Relaxed structures from a DFT study of interstitial N at the Σ9 (221)[1-10] symmetric tilt grain boundary in CsCl-type NiAl

They can include metastable forms and reference structures, such as a clean host or a free molecule. Learned potentials proposed many of the starting structures, and made any amorphous part.

A bicrystal and its third vector (Al84NNi84), relaxed in r2SCAN:
169
Lattice="6.075 6.075 -0.0021 -6.075 6.075 -0.002 -0.0004 -0.0094 27.7844" pbc="T T T"
Al -4.052 4.289 0.31
Al 0.001 4.289 0.313
Al 4.045 4.289 0.311
Ni -0.003 2.105 1.284
Ni -4.052 6.517 1.343
Ni -0.001 6.518 1.345
Ni 4.047 6.518 1.345
Ni -2.027 8.18 1.28
Ni 2.023 8.182 1.286
Al -2.027 5.586 2.287
Al 2.023 5.583 2.286
Al -0.002 11.661 2.285
Al -2.027 2.74 2.744
Al 2.023 2.739 2.742
Ni -4.052 4.206 2.742
Ni -0.001 4.205 2.741
Ni 4.047 4.205 2.739
Al -0.002 8.815 2.742
Ni -0.001 1.591 3.66
Ni -2.028 7.667 3.656
Ni 2.023 7.665 3.662
Al -4.052 6.263 4.007
Al -0.003 6.262 4.005
Al 4.048 6.262 4.005
Ni -2.027 4.805 4.533
Ni 2.023 4.812 4.539
Ni -0.002 10.88 4.531
Al 0 3.52 5.04
Al -2.029 9.595 5.036
Al 2.023 9.598 5.04
Ni -2.029 2.166 5.441
Ni 2.023 2.163 5.447
Ni 0 8.241 5.439
Al -2.026 6.877 5.949
Al -0.003 0.802 5.953
Al 2.023 6.882 5.96
Ni -4.052 5.546 6.416
Ni 0.002 5.543 6.404
Ni 4.044 5.543 6.401
Al -2.027 4.19 6.911
Al 2.023 4.181 6.926
Al -0.002 10.265 6.908
Ni -0.008 2.823 7.399
Ni -2.021 8.898 7.395
Ni 2.023 8.919 7.414
Al -4.052 7.574 7.847
Al 0.003 7.566 7.844
Al 4.042 7.566 7.844
Ni -0.002 0.143 8.361
Ni -2.028 6.218 8.356
Ni 2.023 6.212 8.371
Al -4.052 4.884 8.805
Al -0.003 4.861 8.777
Al 4.048 4.861 8.774
Ni -2.042 3.549 9.287
Ni 0.013 9.625 9.284
Ni 2.023 3.544 9.351
Al -0.008 2.13 9.773
Al -2.021 8.205 9.768
Al 2.023 8.197 9.783
Ni -0.009 6.834 10.174
Ni 4.055 6.835 10.175
Ni -4.052 6.884 10.185
Al -2.039 5.575 10.879
Al 2.023 5.58 10.864
Al 0.01 11.65 10.877
Ni -4.052 4.121 11.103
Ni -0.043 4.116 11.06
Ni 4.089 4.116 11.057
Al -2.058 2.808 11.632
Al 0.029 8.883 11.63
Al 2.023 2.812 11.731
Ni -0.088 1.66 12.227
Ni -1.941 7.734 12.221
Ni 2.023 7.746 12.32
Ni 0.023 6.144 12.488
Ni 4.022 6.144 12.488
Ni -4.053 6.215 12.492
Al -0.015 3.819 13.521
Al -2.014 9.894 13.516
N 2.024 3.535 13.556
Al 2.023 5.645 13.648
Al -2.031 5.765 13.649
Al 2.022 9.868 13.597
Al 0.001 11.84 13.647
Al -0.023 7.853 14.177
Al 4.069 7.853 14.177
Al -4.054 7.809 14.255
Ni -2 3.957 15.164
Ni -4.053 5.595 15.249
Ni -0.039 5.641 15.202
Ni 4.084 5.641 15.201
Ni -0.031 10.031 15.162
Ni 2.021 4.054 15.427
Al -0.003 0.503 16.187
Al 2.022 6.512 16.188
Al -2.028 6.577 16.183
Ni 0.015 7.935 16.634
Ni 4.029 7.935 16.634
Al 2.022 9.395 16.627
Al -0.009 3.325 16.722
Ni -4.053 7.921 16.661
Al -2.022 9.401 16.717
Ni -2.035 4.485 17.558
Ni 0.004 10.56 17.556
Ni 2.022 4.487 17.689
Al -4.053 5.872 17.924
Al -0.006 5.884 17.92
Al 4.05 5.884 17.918
Ni -2.033 7.318 18.449
Ni 2.022 7.324 18.445
Ni 0.002 1.243 18.453
Al -2.022 2.544 18.94
Al -0.009 8.619 18.938
Al 2.022 2.527 18.985
Ni 2.022 9.965 19.343
Ni -0.002 3.904 19.375
Ni -2.029 9.979 19.371
Al -2.029 5.255 19.871
Al 2.022 5.274 19.923
Al -0.002 11.329 19.869
Ni -4.053 6.58 20.335
Ni -0.011 6.605 20.325
Ni 4.056 6.605 20.325
Al 0.002 1.874 20.837
Al -2.033 7.949 20.833
Al 2.022 7.953 20.827
Ni -2.02 3.23 21.309
Ni -0.012 9.305 21.307
Ni 2.022 3.231 21.352
Al -4.053 4.558 21.761
Al -0.005 4.574 21.771
Al 4.049 4.574 21.769
Ni -2.032 5.922 22.286
Ni 2.022 5.935 22.305
Ni 0.001 11.997 22.283
Al -4.053 7.265 22.718
Al -0.009 7.278 22.709
Al 4.052 7.278 22.709
Ni 0.003 2.517 23.228
Ni -2.034 8.592 23.224
Ni 2.022 8.586 23.222
Al -2.027 3.929 23.697
Al 2.022 3.94 23.714
Al -0.004 10.003 23.695
Ni -4.053 5.271 24.084
Ni -0.009 5.291 24.085
Ni 4.053 5.291 24.083
Al 0.002 0.476 24.804
Al -2.033 6.551 24.8
Al 2.022 6.553 24.81
Ni -4.053 8.023 25.018
Ni -0.008 8.016 25.016
Ni 4.052 8.016 25.016
Al -0.004 3.255 25.569
Al -2.028 9.33 25.565
Al 2.022 9.321 25.566
Ni -2.03 4.346 26.222
Ni 2.022 4.345 26.233
Ni -0.002 10.421 26.22
Ni -4.053 5.95 26.392
Ni -0.002 5.949 26.397
Ni 4.046 5.949 26.395
Al -0.003 0.304 27.55
Al -2.027 2.248 27.506
Al 2.022 2.245 27.505
Al -2.029 6.379 27.546
Al -0.005 8.323 27.504
Al 2.022 6.384 27.551

A bicrystal and its third vector (Al28NNi28), relaxed in r2SCAN:
57
Lattice="4.05 0 -0.0002 2.025 6.0749 -0.0078 -0.0013 -0.0351 27.9005" pbc="T T T"
Al 4.048 4.286 0.314
Ni 2.026 0.44 1.349
Ni 4.051 2.102 1.286
Al 2.026 5.579 2.288
Al 2.027 2.735 2.745
Ni 4.051 4.202 2.744
Ni 4.051 1.586 3.663
Al 2.026 0.184 4.009
Ni 2.027 4.804 4.536
Al 4.052 3.516 5.042
Ni 2.027 2.163 5.445
Al 4.051 0.801 5.956
Ni 4.051 5.539 6.401
Al 2.026 4.187 6.921
Ni 4.051 2.833 7.409
Al 2.027 1.491 7.85
Ni 4.052 0.151 8.359
Al 4.052 4.881 8.774
Ni 2.026 3.537 9.318
Al 4.051 2.124 9.776
Ni 2.027 0.784 10.208
Al 2.026 5.55 10.841
Ni 4.051 4.113 11.031
Al 2.025 2.819 11.735
Ni 4.05 1.555 12.179
Ni 2.025 0.072 12.521
Al 4.052 3.811 13.468
N 2.031 3.557 13.584
Al 2.025 5.646 13.683
Al 2.021 1.729 14.268
Ni 4.046 5.615 15.232
Ni 2.016 4.019 15.482
Al 4.047 0.432 16.259
Ni 2.022 1.808 16.733
Al 4.046 3.278 16.847
Ni 2.021 4.45 17.766
Al 4.046 5.838 18.021
Ni 4.047 1.175 18.553
Al 2.021 2.476 19.067
Ni 4.046 3.849 19.48
Al 2.021 5.212 20.026
Ni 2.021 0.473 20.454
Al 4.046 1.822 20.949
Ni 2.021 3.17 21.44
Al 4.046 4.512 21.889
Ni 2.02 5.872 22.416
Al 2.02 1.141 22.836
Ni 4.045 2.457 23.349
Al 2.02 3.872 23.82
Ni 4.045 5.223 24.21
Al 4.046 0.418 24.925
Ni 2.021 1.886 25.139
Al 4.046 3.19 25.692
Ni 2.021 4.292 26.341
Ni 4.046 5.895 26.518
Al 2.022 2.194 27.625
Al 4.047 0.252 27.668
